Relaxed structures: amorphous Si93B7 oxynitride with 65% N

A learned potential made each cell by melting and quenching, and DFT then relaxed it at 0 K.

A cell of the glass, with its volume free (B3N39O20Si37), relaxed in r2SCAN+rVV10:
99
Lattice="10.6323 0 0 0 10.6323 0 0 0 10.6323" pbc="T T T"
N 8.914 5.89 0.093
O 4.389 2.737 0.166
O 5.257 7.791 0.224
N 0.497 0.209 0.323
Si 2.249 6.029 0.343
Si 5.108 9.295 0.713
Si 4.35 4.272 0.801
O 5.923 4.538 1.142
O 6.96 2.117 1.241
Si 7.803 8.666 1.338
N 6.55 9.846 1.446
Si 2.473 8.09 1.661
N 9.413 8.945 1.743
Si 0.083 10.136 1.722
Si 8.414 5.858 1.783
N 3.776 9.202 1.765
Si 6.393 0.817 2.027
Si 6.744 3.509 2.116
N 2.496 6.405 2.076
N 7.343 7.129 2.07
N 4.653 1.06 2.219
N 3.368 3.965 2.179
N 8.205 4.283 2.428
N 1.064 8.637 2.523
N 9.869 6.074 2.764
Si 10.181 7.771 2.782
Si 4.12 2.571 2.903
O 0.1 3.134 3.143
Si 3.999 10.316 3.05
N 0.357 0.355 3.271
O 5.649 3.161 3.31
Si 2.755 5.239 3.315
B 6.703 7.63 3.304
O 7.184 0.834 3.432
Si 9.666 4.375 3.393
O 5.448 7.229 3.639
Si 0.974 1.89 3.804
N 2.785 2.076 3.833
N 7.388 8.735 3.883
Si 1.067 9.574 4.131
N 2.721 9.913 4.051
O 10.009 8.522 4.256
N 4.012 5.52 4.449
N 5.075 10.14 4.414
Si 6.754 10.221 4.404
O 1.435 5.054 4.455
B 4.545 6.907 4.61
O 9.092 4.166 4.899
Si 8.563 8.703 5.199
Si 3.758 9.536 5.363
Si 2.92 1.726 5.493
N 1.147 1.766 5.537
O 8.147 7.143 5.626
N 4.005 7.83 5.662
O 1.244 9.091 5.715
N 7.841 10.271 5.682
Si 4.01 4.691 5.977
N 4.077 2.942 6.102
Si 1.101 5.264 6.185
N 3.355 0.263 6.392
Si 9.162 3.811 6.483
N 0.032 6.573 6.593
O 9.595 8.925 6.577
O 6.427 1.471 6.83
O 9.156 2.102 6.829
N 2.672 5.43 6.811
N 0.204 3.894 6.881
N 5.151 5.621 6.856
Si 8.933 6.501 6.895
Si 7.834 0.647 7.042
Si 0.364 2.16 6.984
Si 0.555 8.277 6.993
Si 3.686 6.849 7.095
N 8.132 4.944 7.241
Si 5.176 2.377 7.343
O 2.062 7.818 7.652
Si 6.437 5.057 7.811
Si 2.786 0.577 7.958
N 1.137 1.214 8.181
O 5.975 3.522 8.176
Si 9.077 9.141 8.228
N 8.602 7.446 8.265
N 4.085 1.629 8.447
N 8.224 10.536 8.442
N 4.159 7.56 8.585
N 0.122 9.129 8.583
Si 2.707 8.348 9.103
N 2.568 10.038 9.15
N 6.457 6.005 9.262
Si 0.838 10.479 9.382
Si 7.9 6.858 9.654
Si 4.947 6.638 9.759
Si 4.449 1.393 10.018
O 4.949 10.567 10.291
N 3.806 5.461 10.386
O 7.748 8.296 10.386
N 0.861 5.213 10.535
B 10.247 5.549 10.561
N 2.211 7.728 10.611

A cell of the glass, with its volume free (B3N39O20Si37), relaxed in r2SCAN+rVV10:
99
Lattice="10.427 0 0 0 10.427 0 0 0 10.427" pbc="T T T"
N 2.016 8.269 0.007
N 9.991 1.982 0.177
Si 5.358 2.829 0.169
N 3.85 2.16 0.283
Si 9.193 5.242 0.283
B 5.968 9.402 0.348
N 8.142 4.015 0.818
N 1.797 5.604 0.944
O 9.783 9.821 1.161
O 6.755 9.948 1.238
N 2.652 10.36 1.164
N 5.483 5.725 1.255
Si 9.192 2.802 1.502
Si 6.574 1.246 1.608
Si 2.35 8.721 1.617
Si 3.552 1.289 1.733
N 5.849 3.052 1.745
Si 6.739 4.438 1.755
N 9.659 6.011 1.816
Si 0.779 5.324 2.211
N 8.134 1.683 2.403
N 0.103 3.575 2.41
Si 4.59 6.495 2.538
N 3.358 7.632 2.512
N 5.047 0.835 2.609
Si 10.28 9.859 2.717
N 2.705 2.333 2.774
N 1.126 8.741 2.874
O 0.367 0.962 2.981
O 7.357 4.954 3.123
Si 8.589 6.045 3.144
Si 1.053 2.389 3.173
O 7.688 7.418 3.29
N 1.318 6.056 3.811
Si 2.072 7.633 3.807
O 9.043 9.96 3.817
Si 8.487 1.086 4.007
O 3.588 4.635 4.147
N 5.205 6.506 4.138
Si 5.109 1.14 4.275
Si 3.067 3.103 4.258
Si 6.622 7.406 4.523
N 9.239 5.66 4.659
N 1.449 2.77 4.841
N 6.845 1.165 4.907
O 4.401 2.449 4.859
O 6.618 8.927 5.022
N 2.764 8.339 5.21
N 9.178 2.075 5.308
Si 0.37 5.893 5.251
Si 4.441 5.391 5.359
N 4.596 0.061 5.554
O 7.476 4.005 5.576
O 7.065 6.635 5.863
Si 6.218 10.172 5.928
Si 7.614 2.481 5.994
Si 8.136 5.425 5.952
Si 0.225 2.928 6.058
N 0.317 7.378 6.062
O 3.264 6.181 6.196
Si 3.262 9.654 6.216
B 3.266 7.516 6.288
B 10.283 8.513 6.408
N 5.17 4.534 6.534
N 0.432 4.621 6.515
O 1.948 0.111 6.658
N 9.821 9.737 6.877
N 3.846 8.391 7.323
N 6.859 10.27 7.452
Si 0.596 0.397 7.563
N 0.13 2.069 7.59
N 6.936 2.489 7.609
N 8.66 5.625 7.565
Si 5.449 3.457 7.661
Si 8.389 9.604 7.861
O 4.275 2.386 8.032
Si 10.345 5.376 8.027
O 8.248 8.078 8.141
Si 7.703 6.646 8.572
Si 7.093 1.123 8.714
O 0.993 6.449 8.688
N 6.021 6.633 8.774
Si 4.648 7.793 8.753
O 3.175 0.293 8.941
N 8.498 0.231 9.175
Si 3.236 1.905 9.169
O 1.911 2.806 9.214
N 0.703 10.365 9.232
Si 0.283 2.819 9.253
N 10.112 4.398 9.438
O 5.43 4.108 9.462
N 3.676 6.477 9.465
Si 5.109 5.739 9.929
N 5.147 8.937 9.895
O 8.334 6.424 10.049
Si 2.026 6.565 10.029
Si 2.181 9.894 9.95
N 6.452 1.601 10.209
Si 9.802 0.326 10.254
